Relaxed crystal structures

Ba2CoNi4Ge4 (C2/m), relaxed in r2SCAN:
{"group": "C2/m", "cell": {"a": 12.557, "b": 4.069, "c": 9.46, "beta": 118.26}, "sites": [["Ba", "4i", 0.3259, 0, 0.3571], ["Co", "2a", 0, 0, 0], ["Ni", "4i", 0.1621, 0, 0.9246], ["Ni", "4i", 0.4644, 0, 0.8093], ["Ge", "4i", 0.0332, 0, 0.3007], ["Ge", "4i", 0.3539, 0, 0.9498]]}
